Relaxed structures from a DFT study of an O vacancy near the interface of SiO2 on Si(001) (model 2)

They can include metastable forms and reference structures, such as a clean host or a free molecule. Learned potentials proposed many of the starting structures, and made any amorphous part.

A periodic cell (H6O83Si167, charge +2), relaxed in r2SCAN:
256
Lattice="12.1738 0 0 0 12.1738 0 0.0833 -0.0539 29.9199" pbc="T T T"
H 12.137 8.164 0.059
Si 9.053 6.988 0.238
Si 7.038 10.737 0.62
Si 4.19 5.236 0.659
O 8.688 5.525 0.828
O 7.822 7.878 0.797
Si 0.948 0.403 0.892
Si 10.086 2.988 1.04
O 3.955 6.793 1.036
Si 0.079 4.035 1.119
Si 11.178 7.745 1.1
O 2.063 11.404 1.132
H 3.488 1.223 1.157
Si 4.878 1.738 1.228
Si 10.928 11.629 1.305
O 3.021 9.085 1.858
Si 7.32 8.845 2.037
Si 6.14 0.062 2.242
Si 8.776 4.584 2.18
Si 1.16 2.332 2.325
Si 4.764 3.746 2.369
Si 12.105 6.019 2.39
Si 3.585 7.638 2.393
Si 2.54 10.541 2.445
Si 9.931 1.158 2.477
Si 11.019 9.635 2.489
Si 6.779 4.274 3.507
Si 5.594 8.003 3.545
Si 7.944 0.669 3.64
Si 4.359 11.485 3.631
Si 2.986 3.008 3.693
Si 1.829 6.657 3.663
Si 9.064 9.19 3.66
Si 10.319 5.445 3.772
Si 0.67 10.213 3.83
Si 11.652 1.825 3.879
Si 6.165 6.115 4.893
Si 3.698 1.16 4.982
Si 7.336 2.49 4.987
Si 2.42 4.845 5.048
Si 9.687 7.329 5.032
Si 4.955 9.716 5.042
Si 8.522 11.007 5.03
Si 0.074 12.108 5.119
Si 10.99 3.667 5.156
Si 1.257 8.408 5.151
Si 5.515 1.832 6.346
Si 4.324 5.475 6.304
Si 1.913 0.565 6.419
Si 9.137 3.039 6.428
Si 7.9 6.691 6.394
Si 11.54 7.879 6.426
Si 3.123 9.083 6.409
Si 6.736 10.361 6.412
Si 10.368 11.546 6.407
Si 0.643 4.276 6.479
Si 6.128 0.017 7.739
Si 4.91 3.658 7.714
Si 3.716 7.265 7.745
Si 9.77 1.199 7.763
Si 1.275 2.404 7.767
Si 8.533 4.873 7.771
Si 12.177 6.089 7.819
Si 7.324 8.523 7.759
Si 10.974 9.725 7.774
Si 2.505 10.917 7.771
Si 7.953 0.586 9.112
Si 11.613 1.785 9.118
Si 3.095 3.04 9.109
Si 6.718 4.247 9.124
Si 1.869 6.713 9.12
Si 5.507 7.909 9.122
Si 9.149 9.116 9.124
Si 0.651 10.332 9.116
Si 4.321 11.571 9.113
Si 10.355 5.463 9.157
Si 3.699 1.207 10.482
Si 7.325 2.393 10.467
Si 10.98 3.604 10.468
Si 2.477 4.875 10.455
Si 6.136 6.095 10.476
Si 9.768 7.317 10.497
Si 1.262 8.534 10.505
Si 4.907 9.75 10.473
Si 8.561 10.944 10.486
Si 0.054 12.14 10.506
Si 9.154 2.967 11.817
Si 0.64 4.252 11.789
Si 4.308 5.485 11.814
Si 6.726 10.356 11.83
Si 1.894 0.577 11.867
Si 5.514 1.797 11.858
Si 7.95 6.721 11.852
Si 11.59 7.937 11.864
Si 3.085 9.187 11.856
Si 10.399 11.508 11.864
Si 1.299 2.452 13.142
Si 8.545 4.826 13.108
Si 12.166 6.062 13.142
Si 3.721 7.337 13.138
Si 9.76 1.144 13.205
Si 4.941 3.663 13.174
Si 7.382 8.588 13.211
Si 6.061 12.122 13.236
Si 11.015 9.73 13.318
Si 2.468 10.952 13.328
Si 1.845 6.734 14.39
Si 11.652 1.806 14.45
Si 3.13 3.052 14.515
Si 6.773 4.271 14.533
Si 10.318 5.423 14.487
Si 5.548 7.953 14.512
Si 7.9 0.509 14.553
Si 9.168 9.15 14.688
Si 0.646 10.358 14.746
Si 4.295 11.52 14.732
Si 2.602 4.99 15.729
Si 7.432 2.421 15.816
Si 11.036 3.6 15.804
Si 6.399 6.208 15.833
Si 9.442 7.115 15.88
Si 0.055 0.154 16.005
Si 3.716 1.296 15.976
Si 1.165 8.357 15.951
Si 4.873 9.59 16.083
Si 8.523 10.984 16.105
O 7.906 6.666 16.459
Si 0.671 4.515 16.983
Si 9.393 2.517 17.115
Si 4.272 6.079 17.084
Si 10.163 0.225 17.18
Si 5.626 1.981 17.205
Si 11.511 7.305 17.153
Si 3.199 8.278 17.245
Si 1.852 0.947 17.375
Si 6.749 10.044 17.49
O 12.172 5.88 17.633
O 5.392 3.335 18.12
O 6.062 0.904 18.34
H 2.214 11.999 18.279
Si 1.527 3.051 18.556
O 9.076 3.165 18.613
O 11.323 8.087 18.57
Si 4.343 4.387 18.716
O 2.9 8.659 18.83
Si 6.037 11.633 19.047
O 2.97 3.652 19.173
O 9.854 10.167 19.203
O 6.111 7.303 19.349
Si 7.266 8.503 19.25
Si 10.51 11.642 19.343
O 8.772 7.845 19.355
Si 10.182 8.636 19.545
O 4.554 11.413 19.689
O 0.474 3.006 19.802
O 12.077 11.622 19.831
Si 8.824 3.148 20.193
O 5.196 4.893 20.202
O 7.098 11.673 20.285
Si 2.788 8.412 20.409
Si 5.295 6.611 20.54
H 7.056 9.23 20.523
O 9.694 0.155 20.574
O 7.926 4.458 20.638
O 7.867 1.956 20.713
O 2.312 0.056 20.846
O 3.85 7.21 20.823
O 1.305 8.01 20.88
O 10.247 3.079 20.956
O 10.823 8.627 21.027
Si 3.635 11.287 21.006
Si 8.171 0.401 21.069
Si 11.83 2.789 21.162
O 3.213 9.739 21.204
Si 0.717 12.112 21.154
Si 6.54 4.653 21.411
O 12.229 1.316 21.692
Si 12.105 7.955 21.734
O 6.26 6.218 21.804
O 11.719 6.388 21.846
O 0.099 3.828 22.315
O 0.612 11.014 22.311
O 4.498 11.67 22.312
H 8.062 0.16 22.51
O 6.28 3.608 22.577
Si 11.969 5.263 22.938
O 0.088 8.659 23.194
Si 12.224 10.24 23.592
O 5.191 1.51 23.737
Si 4.678 -0.014 23.83
O 1.104 5.675 23.801
O 10.718 10.771 23.863
Si 6.095 2.8 24
O 10.723 5.254 23.993
O 7.549 2.389 24.617
O 3.231 12.064 24.581
O 5.76 11.33 24.67
O 8.215 10.457 24.819
O 5.199 6.374 24.917
O 1.031 10.531 24.856
O 5.217 3.755 24.95
O 6.269 8.78 24.951
Si 9.682 11.056 25.073
O 9.466 0.494 25.213
O 10.057 3.023 25.208
Si 1.406 5.547 25.35
H 2.306 1.737 25.378
O 1.838 2.578 25.431
Si 10.541 4.528 25.407
Si 6.725 10.264 25.398
Si 8.854 1.956 25.511
O 2.911 5.067 25.524
Si 4.537 5.059 25.597
Si 2.37 11.101 25.574
Si 5.95 7.486 25.848
O 0.08 4.335 25.897
O 3.283 9.873 26.085
O 1.054 6.861 26.163
O 10.326 10.235 26.301
O 9.631 5.383 26.408
O 7.367 6.916 26.433
Si 0.862 2.935 26.652
O 1.952 12.075 26.806
O 4.877 7.928 26.985
O 6.659 10.407 27.025
O 12.186 1.635 27.105
O 8.507 2.111 27.067
O 4.902 5.143 27.151
Si 8.363 5.973 27.308
Si 3.753 9.015 27.396
O 11.973 8.541 27.633
Si 1.045 7.497 27.677
Si 11.068 9.893 27.683
Si 0.737 0.307 27.802
O 7.464 4.722 27.807
O 1.495 3.705 27.895
O 2.429 8.279 27.977
O 11.998 11.184 27.996
O 5.577 2.86 28.062
Si 5.91 4.435 28.186
O 5.569 0.238 28.26
Si 5.881 10.813 28.431
O 9.287 0.124 28.535
O 9.028 6.794 28.523
O 4.447 10.017 28.461
Si 8.812 1.67 28.59
O 0.941 6.191 28.643
O 9.928 9.775 28.833
Si 5.87 1.62 29.071
O 1.248 0.805 29.24
Si 1.431 4.712 29.201
O 9.855 2.655 29.336
O 7.454 1.73 29.451
O 5.599 5.072 29.628
O 2.971 4.735 29.705
Si 9.368 11.099 29.674

A periodic cell (H6O83Si167), relaxed in r2SCAN:
256
Lattice="12.1738 0 0 0 12.1738 0 0.0833 -0.0539 29.9199" pbc="T T T"
H 12.111 8.197 0.043
Si 9.026 6.901 0.112
Si 7.001 10.735 0.536
O 7.834 7.903 0.609
Si 4.094 5.254 0.668
Si 0.919 0.403 0.819
O 8.59 5.542 0.88
Si 11.127 7.735 1.038
H 3.539 1.229 1.107
Si 10.043 2.997 1.102
O 3.892 6.811 1.058
O 2.035 11.421 1.139
Si 4.926 1.759 1.205
Si 12.176 4.082 1.229
Si 10.888 11.637 1.247
Si 7.314 8.808 1.902
O 2.991 9.102 1.881
Si 6.141 0.045 2.213
Si 8.72 4.594 2.215
Si 1.127 2.326 2.3
Si 4.737 3.756 2.361
Si 12.036 6.072 2.442
Si 3.542 7.652 2.414
Si 10.974 9.634 2.435
Si 9.914 1.137 2.49
Si 2.504 10.562 2.451
Si 6.734 4.273 3.531
Si 5.59 7.994 3.503
Si 7.923 0.651 3.639
Si 9.021 9.171 3.602
Si 4.345 11.495 3.616
Si 2.957 3 3.674
Si 1.785 6.674 3.688
Si 10.262 5.461 3.807
Si 0.62 10.207 3.81
Si 11.643 1.804 3.879
Si 6.129 6.123 4.899
Si 3.678 1.162 4.978
Si 7.309 2.475 4.989
Si 2.389 4.838 5.042
Si 9.636 7.346 5.043
Si 4.944 9.711 5.014
Si 8.49 10.977 5.012
Si 10.968 3.656 5.149
Si 0.047 12.092 5.125
Si 1.22 8.425 5.161
Si 4.289 5.476 6.308
Si 1.895 0.553 6.417
Si 5.49 1.826 6.354
Si 9.115 3.03 6.426
Si 7.859 6.699 6.409
Si 11.503 7.882 6.433
Si 3.105 9.088 6.399
Si 6.708 10.353 6.41
Si 10.335 11.528 6.402
Si 0.617 4.267 6.481
Si 6.105 0.008 7.745
Si 4.887 3.657 7.72
Si 3.685 7.268 7.749
Si 9.746 1.187 7.763
Si 1.254 2.394 7.769
Si 8.508 4.869 7.77
Si 12.149 6.085 7.82
Si 7.287 8.526 7.777
Si 10.945 9.722 7.787
Si 2.492 10.914 7.777
Si 7.932 0.578 9.12
Si 11.594 1.772 9.123
Si 3.074 3.031 9.12
Si 6.697 4.244 9.132
Si 1.841 6.709 9.128
Si 5.473 7.912 9.141
Si 9.12 9.114 9.137
Si 0.632 10.327 9.122
Si 4.301 11.566 9.129
Si 10.329 5.456 9.163
Si 3.679 1.2 10.503
Si 7.303 2.385 10.476
Si 10.959 3.594 10.474
Si 2.455 4.869 10.465
Si 6.116 6.095 10.486
Si 9.745 7.312 10.505
Si 1.241 8.531 10.518
Si 4.884 9.753 10.504
Si 8.543 10.942 10.505
Si 0.037 12.13 10.522
Si 9.134 2.954 11.827
Si 0.618 4.244 11.803
Si 4.29 5.476 11.825
Si 1.875 0.562 11.893
Si 5.499 1.785 11.879
Si 7.93 6.725 11.867
Si 11.566 7.934 11.873
Si 3.06 9.182 11.883
Si 6.713 10.363 11.858
Si 10.383 11.499 11.888
Si 8.527 4.819 13.108
Si 9.732 1.131 13.23
Si 1.265 2.438 13.162
Si 4.922 3.654 13.187
Si 12.153 6.066 13.152
Si 3.714 7.33 13.153
Si 7.374 8.597 13.238
Si 11.006 9.719 13.345
Si 6.053 12.122 13.281
Si 2.452 10.942 13.373
Si 1.839 6.728 14.402
Si 11.615 1.794 14.48
Si 3.105 3.033 14.518
Si 6.763 4.262 14.539
Si 10.301 5.42 14.485
Si 5.543 7.95 14.53
Si 7.89 0.512 14.618
Si 9.16 9.165 14.725
Si 0.624 10.347 14.797
Si 4.293 11.493 14.778
Si 2.581 4.973 15.723
Si 10.996 3.601 15.815
Si 6.387 6.194 15.833
Si 7.42 2.443 15.866
Si 9.435 7.11 15.886
Si 3.692 1.282 15.984
Si 1.206 8.342 15.995
Si 12.168 0.15 16.055
Si 4.893 9.554 16.146
Si 8.51 10.983 16.185
O 7.902 6.645 16.451
Si 0.647 4.479 16.986
Si 4.273 6.01 17.067
Si 11.53 7.285 17.134
Si 5.596 1.979 17.221
Si 9.356 2.622 17.219
Si 10.108 0.295 17.281
Si 3.26 8.196 17.331
Si 1.824 0.918 17.375
O 12.155 5.852 17.624
Si 6.787 9.926 17.579
O 5.366 3.308 18.133
O 6.057 0.813 18.247
H 2.189 11.956 18.258
O 11.402 8.11 18.521
Si 1.515 3.009 18.554
O 9.102 3.392 18.677
Si 4.339 4.395 18.759
O 3.079 8.467 18.948
Si 6.036 11.582 19.034
O 2.946 3.617 19.08
O 9.928 10.169 19.168
Si 7.361 8.368 19.399
Si 10.482 11.668 19.437
O 8.92 7.832 19.453
O 6.363 7.083 19.592
Si 10.313 8.662 19.553
O 4.534 11.358 19.617
O 0.551 2.931 19.853
O 12.054 11.712 19.886
O 4.968 4.912 20.162
Si 8.921 3.182 20.281
O 7.046 11.686 20.302
O 7.889 1.967 20.529
Si 3.032 8.282 20.56
H 7.158 9.203 20.604
O 9.627 0.027 20.711
O 2.336 -0.02 20.817
Si 5.492 6.323 20.751
O 10.349 2.775 20.907
O 1.534 7.867 21.011
O 11.078 8.721 20.965
Si 3.678 11.248 20.98
Si 8.103 0.457 21.066
O 8.347 4.458 21.109
O 4.177 7.238 21.073
Si 11.921 2.723 21.227
Si 0.763 12.086 21.204
O 3.314 9.706 21.252
O 11.722 6.378 21.713
Si 0.08 7.902 21.723
O 0.221 1.3 21.826
O 6.429 5.958 22.045
O 4.574 11.729 22.227
O 12.223 3.849 22.327
O 0.637 10.943 22.311
H 7.907 0.354 22.515
Si 7.474 4.754 22.478
O 6.642 3.392 22.862
Si 11.846 5.301 22.9
O 0.119 8.597 23.2
Si 12.182 10.176 23.569
Si 4.561 0.005 23.771
O 4.907 1.576 23.763
O 10.486 5.348 23.752
O 0.894 5.824 23.797
O 10.659 10.702 23.772
Si 6.046 2.628 24.163
Si 9.102 4.78 24.347
O 3.094 11.886 24.39
O 9.369 3.173 24.573
O 5.667 11.412 24.651
O 8.152 10.586 24.765
O 3.102 5.234 24.942
O 0.897 10.498 24.892
O 7.205 1.833 24.988
O 5.502 6.346 24.971
O 6.204 8.879 24.951
Si 9.666 11.083 24.996
O 5.359 3.751 25.085
O 9.578 0.532 25.152
Si 1.522 5.417 25.205
Si 8.775 1.921 25.411
Si 6.668 10.376 25.353
Si 4.595 5.099 25.484
Si 2.327 10.987 25.487
O 0.848 3.997 25.642
O 8.897 5.481 25.822
Si 5.922 7.609 25.891
O 3.237 9.716 25.904
O 1.239 6.638 26.231
O 10.262 10.214 26.22
O 2.837 2.489 26.449
O 0.377 1.567 26.845
Si 1.311 2.915 26.763
O 7.249 7.282 26.752
O 4.73 7.892 26.94
O 2.105 11.796 26.866
O 8.897 2.273 26.983
O 6.629 10.511 26.985
H 3.546 2.555 27.1
O 4.555 5.143 27.104
Si 8.136 5.999 27.167
Si 3.643 9.013 27.313
O 11.94 8.496 27.496
O 7.162 4.783 27.641
Si 1.025 7.441 27.619
Si 11.074 9.884 27.565
Si 0.854 0.238 27.677
O 11.975 11.201 27.861
O 5.303 2.895 28.048
O 2.335 8.337 27.979
Si 5.642 4.49 28.097
O 1.165 3.679 28.163
O 5.475 0.283 28.258
O 4.368 10.059 28.33
O 9.067 6.492 28.421
Si 5.794 10.855 28.361
O 9.238 0.165 28.484
Si 8.878 1.747 28.496
O 0.861 6.269 28.746
O 9.947 9.796 28.751
Si 5.829 1.681 29.003
O 1.25 0.74 29.168
O 7.423 1.892 29.176
Si 1.279 4.783 29.314
O 9.863 2.64 29.412
O 5.442 5.111 29.567
Si 9.351 11.109 29.575
O 2.838 4.748 29.797

A periodic cell (H6O83Si167, charge +2), relaxed in r2SCAN:
256
Lattice="12.1738 0 0 0 12.1738 0 0.0833 -0.0539 29.9199" pbc="T T T"
H 12.149 8.157 0.056
Si 9.063 6.991 0.227
Si 7.042 10.743 0.605
Si 4.204 5.24 0.662
O 8.693 5.53 0.821
O 7.831 7.883 0.784
Si 0.951 0.409 0.895
Si 10.099 2.996 1.039
O 3.956 6.795 1.039
H 3.492 1.227 1.148
Si 0.094 4.047 1.109
Si 11.184 7.747 1.095
O 2.065 11.408 1.136
Si 4.881 1.742 1.222
Si 10.933 11.634 1.307
O 3.02 9.085 1.861
Si 7.324 8.847 2.023
Si 6.141 0.062 2.235
Si 8.78 4.588 2.173
Si 1.162 2.339 2.324
Si 4.766 3.745 2.372
Si 12.108 6.021 2.39
Si 3.586 7.639 2.395
Si 2.541 10.542 2.446
Si 9.934 1.163 2.476
Si 11.022 9.636 2.486
Si 6.783 4.27 3.504
Si 5.6 8.002 3.541
Si 7.945 0.667 3.636
Si 4.364 11.482 3.63
Si 2.989 3.005 3.694
Si 1.831 6.656 3.665
Si 9.065 9.188 3.653
Si 10.321 5.444 3.77
Si 0.671 10.211 3.831
Si 11.655 1.825 3.879
Si 6.166 6.111 4.889
Si 3.697 1.155 4.983
Si 7.335 2.484 4.986
Si 2.418 4.84 5.047
Si 9.687 7.327 5.028
Si 4.959 9.712 5.041
Si 8.521 11.003 5.028
Si 0.073 12.106 5.12
Si 10.986 3.662 5.155
Si 1.257 8.405 5.151
Si 5.514 1.823 6.346
Si 4.324 5.467 6.3
Si 1.913 0.556 6.421
Si 9.134 3.029 6.428
Si 7.901 6.683 6.39
Si 11.54 7.872 6.425
Si 3.125 9.077 6.409
Si 6.739 10.353 6.415
Si 10.367 11.539 6.408
Si 0.64 4.266 6.476
Si 6.124 0.006 7.742
Si 4.906 3.649 7.713
Si 3.715 7.254 7.742
Si 9.764 1.189 7.767
Si 1.27 2.396 7.768
Si 8.528 4.864 7.768
Si 12.172 6.077 7.815
Si 7.327 8.511 7.762
Si 10.973 9.716 7.774
Si 2.504 10.907 7.774
Si 7.947 0.571 9.118
Si 11.609 1.775 9.12
Si 3.091 3.029 9.11
Si 6.713 4.237 9.121
Si 1.865 6.693 9.112
Si 5.506 7.892 9.121
Si 9.154 9.098 9.128
Si 0.65 10.319 9.119
Si 4.318 11.558 9.12
Si 10.35 5.448 9.155
Si 3.691 1.196 10.486
Si 7.317 2.384 10.466
Si 10.975 3.594 10.472
Si 2.473 4.862 10.458
Si 6.13 6.079 10.479
Si 9.769 7.293 10.504
Si 1.251 8.506 10.496
Si 4.902 9.727 10.475
Si 8.556 10.923 10.489
Si 0.05 12.13 10.507
Si 9.145 2.957 11.816
Si 0.638 4.24 11.794
Si 4.303 5.465 11.823
Si 3.074 9.145 11.842
Si 6.722 10.326 11.835
Si 1.886 0.566 11.874
Si 5.508 1.788 11.859
Si 7.944 6.702 11.855
Si 11.594 7.9 11.873
Si 10.394 11.492 11.862
Si 8.542 4.814 13.115
Si 9.75 1.131 13.197
Si 1.29 2.448 13.155
Si 4.932 3.648 13.191
Si 12.185 6.036 13.176
Si 3.713 7.311 13.151
Si 7.372 8.556 13.228
Si 6.056 12.104 13.22
Si 10.998 9.699 13.303
Si 2.443 10.903 13.293
Si 1.872 6.696 14.448
Si 7.892 0.494 14.544
Si 11.632 1.801 14.451
Si 3.123 3.033 14.541
Si 6.771 4.258 14.547
Si 10.316 5.405 14.497
Si 5.531 7.921 14.539
Si 9.162 9.134 14.695
Si 0.626 10.311 14.72
Si 4.275 11.456 14.668
Si 7.419 2.399 15.815
Si 11.009 3.585 15.827
Si 2.642 4.96 15.826
Si 3.654 1.182 15.902
Si 6.435 6.19 15.873
Si 9.468 7.108 15.891
Si 12.185 0.098 15.954
Si 1.175 8.346 15.973
Si 4.882 9.598 16.081
Si 8.505 10.973 16.102
O 7.933 6.661 16.478
Si 0.659 4.488 17.006
Si 5.539 1.905 17.083
Si 4.323 6.153 17.113
Si 10.145 0.207 17.155
Si 9.361 2.488 17.157
Si 11.528 7.288 17.183
Si 1.795 0.831 17.32
Si 3.216 8.331 17.26
Si 6.74 10.074 17.512
O 12.174 5.854 17.67
O 5.02 3.32 17.769
H 2.16 11.889 18.23
O 5.992 0.996 18.36
Si 1.374 2.883 18.517
O 11.339 8.092 18.585
O 9.02 3.057 18.676
O 4.397 5.49 18.911
O 2.94 8.658 18.856
Si 6.009 11.698 19.037
Si 4.301 3.789 19.109
O 9.883 10.198 19.218
O 2.786 3.328 19.285
O 6.21 7.271 19.329
Si 7.286 8.522 19.292
Si 10.511 11.685 19.327
O 8.806 7.896 19.408
Si 10.224 8.674 19.574
O 0.211 2.846 19.663
O 4.531 11.466 19.683
O 12.074 11.697 19.82
Si 5.182 6.397 20.214
O 7.093 11.711 20.248
Si 8.725 3.16 20.256
O 5.17 3.469 20.427
Si 2.863 8.422 20.449
O 9.674 0.231 20.522
O 7.754 4.448 20.569
H 7.033 9.246 20.557
O 2.296 0.113 20.844
O 3.967 7.261 20.847
O 7.819 1.966 20.872
O 1.381 8.002 20.927
O 10.148 3.148 21.04
O 10.906 8.698 21.035
Si 3.621 11.342 21.009
Si 8.162 0.398 21.087
Si 11.729 2.79 21.132
Si 0.7 -0.006 21.157
Si 6.247 4.44 21.21
O 3.223 9.789 21.21
O 12.184 1.351 21.725
Si 12.167 7.999 21.76
O 11.725 6.45 21.872
O 0.139 3.89 22.159
O 0.606 11.044 22.287
O 4.486 11.741 22.307
H 8.095 0.026 22.502
O 6.327 3.904 22.737
Si 11.991 5.268 22.896
O 0.145 8.706 23.221
Si 0.082 10.292 23.595
O 5.267 1.592 23.663
Si 4.724 0.081 23.808
O 1.126 5.635 23.782
O 10.746 10.807 23.875
Si 6.122 2.909 24.016
O 10.748 5.209 23.953
O 3.295 -0.001 24.609
O 7.566 2.452 24.637
O 5.805 11.39 24.625
O 8.236 10.454 24.806
O 1.082 10.629 24.834
O 5.229 6.373 24.921
O 6.264 8.811 24.922
O 5.193 3.734 25.049
Si 9.691 11.077 25.073
O 9.448 0.51 25.215
O 10.086 3.022 25.235
H 2.362 1.812 25.35
Si 1.407 5.556 25.339
O 1.828 2.613 25.403
Si 10.554 4.535 25.391
Si 6.733 10.297 25.365
Si 8.855 1.98 25.519
O 2.917 5.111 25.552
Si 4.543 5.08 25.632
Si 2.421 11.18 25.565
Si 5.965 7.515 25.829
O 0.086 4.356 25.903
O 1.032 6.881 26.127
O 3.323 9.932 26.052
O 10.335 10.259 26.304
O 9.635 5.412 26.369
O 7.386 6.964 26.422
Si 0.87 2.952 26.643
O 1.992 12.114 26.823
O 4.887 7.963 26.958
O 6.655 10.44 26.993
O 12.202 1.649 27.102
O 8.51 2.126 27.078
O 4.901 5.197 27.188
Si 8.378 6.002 27.284
Si 3.765 9.054 27.36
Si 1.056 7.514 27.643
O 11.978 8.553 27.628
Si 11.083 9.91 27.679
Si 0.757 0.325 27.802
O 7.471 4.758 27.787
O 1.513 3.71 27.889
O 2.435 8.314 27.918
O 12.025 11.195 27.987
O 5.593 2.892 28.07
Si 5.924 4.468 28.194
O 5.582 0.266 28.25
O 4.452 10.045 28.442
Si 5.888 10.838 28.407
O 9.296 0.135 28.538
O 9.05 6.801 28.511
Si 8.82 1.681 28.595
O 0.98 6.208 28.616
O 9.946 9.789 28.831
Si 5.882 1.644 29.068
O 1.25 0.82 29.248
Si 1.453 4.727 29.186
O 9.868 2.663 29.338
O 7.464 1.743 29.461
O 5.627 5.085 29.65
O 2.991 4.738 29.699
Si 9.376 11.107 29.673
